Relaxed surfaces of MgSnIr (F-43m)

Miller indices refer to the conventional cell with roughly a = 6.2 Å. A slab's termination, or an adsorbate's site, needn't be the most stable one. Unless it was free, the lattice is the bulk crystal's, which may come from another functional.

A (111) slab (2 Ir, 2 Mg and 2 Sn atoms), relaxed in RPBE with the first 3 atoms held:
6
Lattice="4.4821 0 0 -2.241 3.8816 0 0 0 19.8094" pbc="T T F"
Sn 0 2.588 6.006
Ir 2.241 1.294 6.825
Mg 0 0 7.74
Sn 2.241 1.294 9.534
Ir 0 0 10.387
Mg 0 2.588 11.3

A (111) slab with C added as an adsorbate (1 C, 6 Ir, 6 Mg and 6 Sn atoms), relaxed in RPBE with the first 9 atoms held:
19
Lattice="0 7.7632 0 -6.7231 3.8816 0 0 0 19.8094" pbc="T T F"
Sn -4.482 2.588 6.006
Sn 0 2.588 6.006
Sn -2.241 6.469 6.006
Ir -2.241 1.294 6.825
Ir -4.482 5.175 6.825
Ir 0 5.175 6.825
Mg 0 0 7.74
Mg -2.241 3.882 7.74
Mg -4.482 7.763 7.74
Sn -2.323 1.365 9.535
Sn -4.399 5.224 9.504
Sn -6.702 8.95 9.535
Ir -2.215 3.888 10.399
Ir -4.464 7.782 10.399
Ir -0.452 7.502 10.603
Mg -4.458 2.602 11.341
Mg -6.699 6.483 11.341
C -5.825 4.4 11.511
Mg -2.591 6.267 11.683

A (111) slab with C added as an adsorbate (1 C, 6 Ir, 6 Mg and 6 Sn atoms), relaxed in RPBE with the first 9 atoms held:
19
Lattice="0 7.7632 0 -6.7231 3.8816 0 0 0 19.8094" pbc="T T F"
Sn -4.482 2.588 6.006
Sn 0 2.588 6.006
Sn -2.241 6.469 6.006
Ir -2.241 1.294 6.825
Ir -4.482 5.175 6.825
Ir 0 5.175 6.825
Mg 0 0 7.74
Mg -2.241 3.882 7.74
Mg -4.482 7.763 7.74
Sn -4.482 5.338 9.374
Sn -0.066 5.073 9.581
Sn -2.175 8.954 9.581
Ir -4.482 7.724 10.387
Ir -6.341 3.749 10.653
Ir -2.623 3.749 10.653
C -4.482 3.748 11.068
Mg -0.036 2.543 11.315
Mg -2.205 6.424 11.315
Mg -4.482 9.605 12.077

A (111) slab with C added as an adsorbate (1 C, 6 Ir, 6 Mg and 6 Sn atoms), relaxed in RPBE with the first 9 atoms held:
19
Lattice="0 7.7632 0 -6.7231 3.8816 0 0 0 19.8094" pbc="T T F"
Sn -4.482 2.588 6.006
Sn 0 2.588 6.006
Sn -2.241 6.469 6.006
Ir -2.241 1.294 6.825
Ir -4.482 5.175 6.825
Ir 0 5.175 6.825
Mg 0 0 7.74
Mg -2.241 3.882 7.74
Mg -4.482 7.763 7.74
Sn -2.262 1.306 9.553
Sn -4.461 5.188 9.553
Sn 0 5.151 9.553
Ir -2.241 3.882 10.366
Ir -4.482 7.763 10.366
Ir 0 0 10.64
Mg -4.427 2.556 11.32
Mg 0 2.651 11.32
Mg -2.296 6.438 11.32
C 0 0 12.391

A (111) slab (6 Ir, 6 Mg and 6 Sn atoms), relaxed in RPBE with the first 9 atoms held:
18
Lattice="0 7.7632 0 -6.7231 3.8816 0 0 0 19.8094" pbc="T T F"
Sn -4.482 2.588 6.006
Sn 0 2.588 6.006
Sn -2.241 6.469 6.006
Ir -2.241 1.294 6.825
Ir -4.482 5.175 6.825
Ir 0 5.175 6.825
Mg 0 0 7.74
Mg -2.241 3.882 7.74
Mg -4.482 7.763 7.74
Sn -2.242 1.296 9.536
Sn -4.482 5.174 9.539
Sn 0 5.178 9.536
Ir -0.001 0.002 10.391
Ir -2.24 3.884 10.391
Ir -4.482 7.763 10.391
Mg -4.482 2.588 11.308
Mg 0 2.589 11.309
Mg -2.241 6.471 11.309

A (111) slab with CH3 added as an adsorbate (1 C, 3 H, 6 Ir, 6 Mg and 6 Sn atoms), relaxed in RPBE with the first 9 atoms held:
22
Lattice="0 7.7632 0 -6.7231 3.8816 0 0 0 19.8094" pbc="T T F"
Mg -4.482 2.588 5.926
Mg 0 2.588 5.926
Mg -2.241 6.469 5.926
Ir 0 0 6.825
Ir -2.241 3.882 6.825
Ir -4.482 7.763 6.825
Sn -2.241 1.294 7.74
Sn -4.482 5.175 7.74
Sn 0 5.175 7.74
Mg -0.001 0.04 9.498
Mg -2.207 3.861 9.498
Mg -4.519 7.742 9.498
Ir -4.469 5.166 10.43
Ir -0.001 5.192 10.43
Ir -2.259 9.047 10.427
Sn -2.242 6.468 11.228
Sn -4.484 10.351 11.228
Sn -0.001 2.587 11.378
C -0.027 2.572 13.594
H -0.032 1.531 13.937
H -0.931 3.088 13.937
H -5.856 6.97 13.963

A (111) slab with CH3 added as an adsorbate (1 C, 3 H, 6 Ir, 6 Mg and 6 Sn atoms), relaxed in RPBE with the first 9 atoms held:
22
Lattice="0 7.7632 0 -6.7231 3.8816 0 0 0 19.8094" pbc="T T F"
Sn -4.482 2.588 6.006
Sn 0 2.588 6.006
Sn -2.241 6.469 6.006
Ir -2.241 1.294 6.825
Ir -4.482 5.175 6.825
Ir 0 5.175 6.825
Mg 0 0 7.74
Mg -2.241 3.882 7.74
Mg -4.482 7.763 7.74
Sn -2.151 1.242 9.545
Sn -4.522 5.136 9.538
Sn -6.709 9.111 9.538
Ir -2.225 3.871 10.332
Ir -4.465 7.755 10.332
Ir -6.71 3.874 10.73
Mg -4.404 2.542 11.233
Mg -2.292 6.422 11.249
Mg -6.707 6.537 11.249
C -5.988 3.457 12.782
H -5.042 3.942 13.101
H -5.935 10.158 13.101
H -0.023 0.013 13.448

A (111) slab with CH3 added as an adsorbate (1 C, 3 H, 6 Ir, 6 Mg and 6 Sn atoms), relaxed in RPBE with the first 9 atoms held:
22
Lattice="0 7.7632 0 -6.7231 3.8816 0 0 0 19.8094" pbc="T T F"
Sn -4.482 2.588 6.006
Sn 0 2.588 6.006
Sn -2.241 6.469 6.006
Ir -2.241 1.294 6.825
Ir -4.482 5.175 6.825
Ir 0 5.175 6.825
Mg 0 0 7.74
Mg -2.241 3.882 7.74
Mg -4.482 7.763 7.74
Sn -2.169 1.252 9.543
Sn -4.518 5.155 9.537
Sn -0.001 5.259 9.543
Ir -2.224 3.872 10.339
Ir -4.482 7.782 10.339
Ir -6.717 3.885 10.735
Mg -4.415 2.572 11.239
Mg -6.703 6.535 11.239
Mg -2.304 6.433 11.258
C -6.253 4.153 12.864
H -5.317 4.693 13.094
H -0.338 0.808 13.393
H -6.192 10.948 13.393
